Relaxed surfaces of WMo3 (Fm-3m)

Miller indices refer to the conventional cell with roughly a = 6.3 Å. A slab's termination, or an adsorbate's site, needn't be the most stable one. Unless it was free, the lattice is the bulk crystal's, which may come from another functional.

A (100) slab (30 Mo and 10 W atoms), relaxed in r2SCAN:
40
Lattice="4.4623 0 0 0 8.9246 0 0 0 30.5165" pbc="T T F"
Mo 2.231 4.512 7.588
Mo 0 6.669 7.583
W 0 4.501 8.937
Mo 2.231 6.676 8.907
Mo 2.231 2.382 9.039
W 0 8.785 9.055
Mo 2.231 0.003 10.488
Mo 0 2.227 10.479
Mo 2.231 4.458 10.567
Mo 0 6.711 10.563
Mo 0 0.02 12.122
W 2.231 2.22 12.11
Mo 0 4.442 12.102
W 2.231 6.714 12.11
Mo 2.231 0.003 13.663
Mo 0 2.23 13.669
Mo 2.231 4.461 13.702
Mo 0 6.697 13.694
Mo 2.231 2.231 15.258
W 0 4.464 15.254
Mo 2.231 6.693 15.258
W 0 8.923 15.262
Mo 2.231 0.002 16.814
Mo 0 2.232 16.847
Mo 0 6.69 16.823
Mo 2.231 4.459 16.854
Mo 0 0.02 18.415
W 2.231 2.242 18.407
Mo 0 4.442 18.395
W 2.231 6.673 18.406
Mo 2.231 0.004 19.95
Mo 0 2.236 20.037
Mo 2.231 4.459 20.029
Mo 0 6.676 19.953
Mo 2.231 2.08 21.478
W 0 4.602 21.461
Mo 2.231 6.711 21.61
W 0 8.886 21.58
Mo 0 6.717 22.934
Mo 2.231 8.875 22.928

A (310) slab (33 Mo and 11 W atoms), relaxed in r2SCAN:
44
Lattice="6.3106 0 0 0 9.978 0 0 0 24.718" pbc="T T F"
Mo 1.577 1.893 7.565
Mo 4.734 1.893 7.565
Mo 0 6.902 7.581
W 3.155 6.9 7.603
W 0 0.056 8.412
Mo 3.155 0.064 8.371
Mo 1.579 5.043 8.383
Mo 4.731 5.043 8.383
Mo 0 3 9.323
W 3.155 2.99 9.336
Mo 1.583 7.988 9.339
Mo 4.728 7.988 9.339
Mo 1.575 0.989 10.385
Mo 4.736 0.989 10.385
W 0 5.973 10.378
Mo 3.155 5.971 10.386
Mo 1.578 3.972 11.356
Mo 4.732 3.972 11.356
Mo 0 8.96 11.364
W 3.155 8.964 11.361
W 0 1.996 12.359
Mo 3.155 1.996 12.359
Mo 1.577 6.985 12.359
Mo 4.733 6.985 12.359
Mo 1.578 0.019 13.362
Mo 4.732 0.019 13.362
Mo 0 5.009 13.354
W 3.155 5.005 13.357
Mo 1.575 3.002 14.333
Mo 4.736 3.002 14.333
W 0 7.996 14.34
Mo 3.155 7.998 14.332
Mo 0 0.991 15.395
W 3.155 1.001 15.382
Mo 1.583 5.982 15.379
Mo 4.728 5.982 15.379
W 0 3.936 16.306
Mo 3.155 3.928 16.347
Mo 1.579 8.926 16.335
Mo 4.731 8.926 16.335
Mo 0 7.067 17.137
W 3.155 7.069 17.115
Mo 1.577 2.098 17.153
Mo 4.734 2.098 17.153

A (531) slab (60 Mo and 20 W atoms), relaxed in r2SCAN:
80
Lattice="7.7289 0 0 2.5763 15.2416 0 0 0 25.4069" pbc="T T F"
W 7.743 0.104 7.616
Mo 2.517 0.913 7.828
Mo 3.895 8.539 7.833
Mo 5.122 1.782 8.063
Mo 6.342 9.393 8.117
Mo 7.695 2.574 8.264
Mo 9.023 10.298 8.28
W 3.809 11.076 8.539
W 2.542 3.449 8.561
Mo 5.109 4.331 8.761
Mo 6.37 11.97 8.782
Mo 8.981 12.788 8.997
Mo 7.697 5.206 9.072
Mo 3.846 13.724 9.214
Mo 2.577 6.071 9.27
W 5.138 6.969 9.478
W 6.429 14.591 9.499
Mo 7.709 7.83 9.736
Mo 6.443 0.22 9.755
Mo 2.571 8.698 9.984
Mo 1.308 1.109 10.058
Mo 3.866 1.967 10.324
Mo 5.163 9.588 10.316
W 6.445 2.826 10.585
W 7.744 10.451 10.55
Mo 1.292 3.708 10.845
Mo 2.594 11.322 10.833
Mo 3.886 4.59 11.075
Mo 5.18 12.204 11.084
Mo 6.46 5.456 11.351
Mo 7.757 13.08 11.351
W 1.323 6.327 11.629
W 2.605 13.944 11.621
Mo 3.889 7.185 11.897
Mo 5.177 14.804 11.898
Mo 5.172 0.421 12.19
Mo 6.47 8.046 12.154
Mo 9.023 8.918 12.426
Mo 7.735 1.298 12.453
W 2.581 2.185 12.708
W 3.86 9.79 12.698
Mo 5.147 3.058 12.98
Mo 6.435 10.678 12.954
Mo 8.998 11.554 13.217
Mo 7.7 3.93 13.253
Mo 2.551 4.79 13.51
Mo 3.84 12.413 13.509
W 5.118 5.649 13.778
W 6.412 13.273 13.786
Mo 7.71 6.519 14.056
Mo 8.989 14.137 14.056
Mo 2.555 7.385 14.332
Mo 3.837 15.013 14.323
Mo 3.846 0.653 14.574
Mo 5.149 8.268 14.562
W 7.724 9.149 14.821
W 6.425 1.524 14.856
Mo 1.278 2.388 15.091
Mo 2.575 10.009 15.083
Mo 5.133 10.867 15.349
Mo 3.87 3.277 15.423
Mo 6.461 4.146 15.671
Mo 7.727 11.756 15.652
W 1.302 5.007 15.928
W 2.588 12.626 15.908
Mo 3.864 5.904 16.137
Mo 5.171 13.493 16.193
Mo 6.473 6.77 16.334
Mo 7.765 14.429 16.409
Mo 0.071 0.005 16.625
Mo 1.332 7.645 16.646
W 3.899 8.527 16.846
W 2.632 0.899 16.868
Mo 5.147 1.677 17.127
Mo 6.475 9.402 17.143
Mo 7.828 2.582 17.289
Mo 9.047 10.193 17.344
Mo 2.546 3.436 17.574
Mo 3.924 11.062 17.579
W 6.427 11.871 17.791

A (531) slab (60 Mo and 20 W atoms), relaxed in r2SCAN:
80
Lattice="7.7289 0 0 2.5763 15.2416 0 0 0 25.4069" pbc="T T F"
Mo 2.541 10.079 7.616
Mo 3.946 3.312 7.826
Mo 5.136 10.943 7.834
W 6.373 4.183 8.124
W 7.699 11.798 8.078
Mo 1.263 5.05 8.287
Mo 2.519 12.598 8.275
Mo 3.812 5.85 8.519
Mo 5.102 13.457 8.532
Mo 6.381 6.747 8.766
Mo 7.696 14.341 8.756
W 8.997 7.568 9.017
W 10.283 15.211 9.083
Mo 3.838 8.494 9.207
Mo 2.557 0.85 9.28
Mo 5.142 1.75 9.454
Mo 6.434 9.372 9.478
Mo 7.711 2.6 9.74
Mo 9.009 10.228 9.759
W 2.577 3.472 9.992
W 3.881 11.117 10.052
Mo 5.173 4.371 10.318
Mo 6.448 11.986 10.327
Mo 7.751 5.226 10.552
Mo 9.024 12.839 10.587
Mo 2.594 6.1 10.83
Mo 3.863 13.722 10.845
W 5.181 6.985 11.08
W 6.456 14.611 11.069
Mo 7.758 7.85 11.35
Mo 6.463 0.224 11.354
Mo 1.326 1.097 11.634
Mo 2.608 8.718 11.619
Mo 3.891 1.965 11.898
Mo 5.174 9.582 11.901
W 6.472 2.823 12.153
W 7.743 10.438 12.195
Mo 1.303 3.691 12.424
Mo 2.581 11.311 12.446
Mo 3.864 4.564 12.697
Mo 5.153 12.202 12.71
Mo 6.436 5.455 12.961
Mo 7.714 13.075 12.983
W 1.274 6.328 13.212
W 2.545 13.942 13.254
Mo 3.843 7.184 13.506
Mo 5.126 14.801 13.509
Mo 5.115 0.427 13.773
Mo 6.409 8.048 13.788
Mo 7.707 1.3 14.053
Mo 8.988 8.916 14.057
W 2.561 2.154 14.338
W 3.836 9.781 14.327
Mo 5.154 3.044 14.562
Mo 6.423 10.666 14.577
Mo 7.722 3.927 14.819
Mo 8.994 11.54 14.855
Mo 2.569 4.78 15.08
Mo 3.844 12.394 15.089
W 5.136 5.648 15.355
W 6.44 13.294 15.414
Mo 7.737 6.537 15.648
Mo 9.034 14.166 15.667
Mo 2.583 7.394 15.929
Mo 3.875 15.016 15.953
Mo 3.884 0.674 16.127
Mo 5.179 8.271 16.2
W 6.463 1.554 16.324
W 7.749 9.197 16.39
Mo 2.636 10.019 16.641
Mo 1.321 2.424 16.651
Mo 3.915 3.309 16.875
Mo 5.205 10.915 16.888
Mo 6.498 4.168 17.132
Mo 7.754 11.716 17.12
W 1.318 4.968 17.329
W 2.644 12.582 17.283
Mo 3.881 5.822 17.573
Mo 5.071 13.454 17.581
Mo 6.476 6.687 17.791

A (531) slab (30 Mo and 10 W atoms), relaxed in r2SCAN with the first 16 atoms held:
40
Lattice="7.7289 0 0 -1.2881 7.6208 0 0 0 25.1402" pbc="T T F"
W 3.864 5.879 10.57
Mo 3.864 0.653 10.837
Mo 2.576 3.048 11.103
Mo 1.288 5.443 11.37
W 1.288 0.218 11.637
Mo 0 2.613 11.903
Mo 6.441 5.008 12.17
Mo 5.153 7.403 12.437
W 5.153 2.177 12.703
Mo 3.864 4.572 12.97
Mo 2.576 6.968 13.237
Mo 2.576 1.742 13.503
W 1.288 4.137 13.77
Mo 0 6.532 14.037
Mo 0 1.306 14.303
Mo 6.441 3.702 14.57
W 6.377 7.61 7.618
Mo 6.441 2.307 7.826
Mo 5.125 4.735 8.062
Mo 3.914 7.142 8.261
W 3.92 1.894 8.547
Mo 2.611 4.296 8.785
Mo 1.323 6.716 9.012
Mo 1.301 1.502 9.221
W 0.014 3.886 9.496
Mo 6.459 6.297 9.752
Mo 6.432 1.087 10.051
Mo 5.159 3.476 10.312
W 5.145 6.1 14.839
Mo 5.159 0.883 15.079
Mo 3.845 3.289 15.411
Mo 2.568 5.695 15.65
W 2.565 0.46 15.909
Mo 1.248 2.865 16.125
Mo -0.052 5.275 16.348
Mo 7.691 0.079 16.621
W 6.4 2.442 16.85
Mo 5.2 4.809 17.104
Mo 3.865 7.289 17.281
Mo 3.919 1.951 17.56

A (511) slab (54 Mo and 18 W atoms), relaxed in r2SCAN:
72
Lattice="8.9246 0 0 -2.2311 11.5933 0 0 0 25.6703" pbc="T T F"
W 6.684 11.573 7.607
Mo 4.49 6.764 7.849
Mo -0.031 6.77 7.864
Mo 2.251 2.09 8.171
Mo 6.676 2.091 8.175
Mo 6.692 9.138 8.397
Mo 2.228 9.109 8.476
W -0.001 4.392 8.718
W 4.464 4.382 8.706
Mo -0.03 11.228 8.903
Mo 4.489 11.219 8.897
Mo 6.689 6.436 9.149
Mo 2.235 6.46 9.141
Mo -0.005 1.719 9.46
Mo 4.466 1.727 9.459
W 0.015 8.558 9.748
W 4.447 8.557 9.749
Mo 2.234 3.87 10.074
Mo 6.69 3.874 10.082
Mo 2.228 10.725 10.377
Mo 6.694 10.714 10.424
Mo 0.004 5.987 10.75
Mo 4.457 5.991 10.748
W 2.235 1.274 11.029
W 6.689 1.263 11.037
Mo 2.23 8.135 11.337
Mo 6.694 8.14 11.309
Mo 0.004 3.422 11.648
Mo 4.459 3.416 11.621
Mo 0.006 10.297 11.924
Mo 4.455 10.293 11.918
W 2.235 5.576 12.222
W 6.691 5.573 12.226
Mo -0.004 0.86 12.537
Mo 4.465 0.855 12.529
Mo 0 7.729 12.835
Mo 4.462 7.729 12.835
Mo 2.235 3.005 13.133
Mo 6.69 3.009 13.141
W 2.234 9.885 13.444
W 6.689 9.882 13.448
Mo -0.006 5.161 13.747
Mo 4.47 5.165 13.752
Mo 2.227 0.443 14.023
Mo 6.696 0.449 14.049
Mo 6.695 7.323 14.333
Mo 2.23 7.318 14.362
W -0.004 2.59 14.641
W 4.466 2.602 14.633
Mo -0.004 9.471 14.921
Mo 4.467 9.467 14.922
Mo 2.231 4.744 15.246
Mo 6.696 4.733 15.294
Mo 2.234 11.584 15.588
Mo 6.69 11.587 15.596
W -0.015 6.9 15.922
W 4.478 6.901 15.921
Mo 2.236 2.145 16.21
Mo 6.69 2.137 16.212
Mo 2.235 9.021 16.522
Mo 6.689 8.998 16.53
Mo 0.03 4.23 16.767
Mo 4.435 4.239 16.773
W 0.001 11.066 16.952
W 4.46 11.076 16.965
Mo 6.697 6.349 17.195
Mo 2.232 6.32 17.273
Mo -0.02 1.774 17.499
Mo 4.48 1.774 17.495
Mo 0.031 8.688 17.806
Mo 4.434 8.694 17.821
W 2.24 3.884 18.063
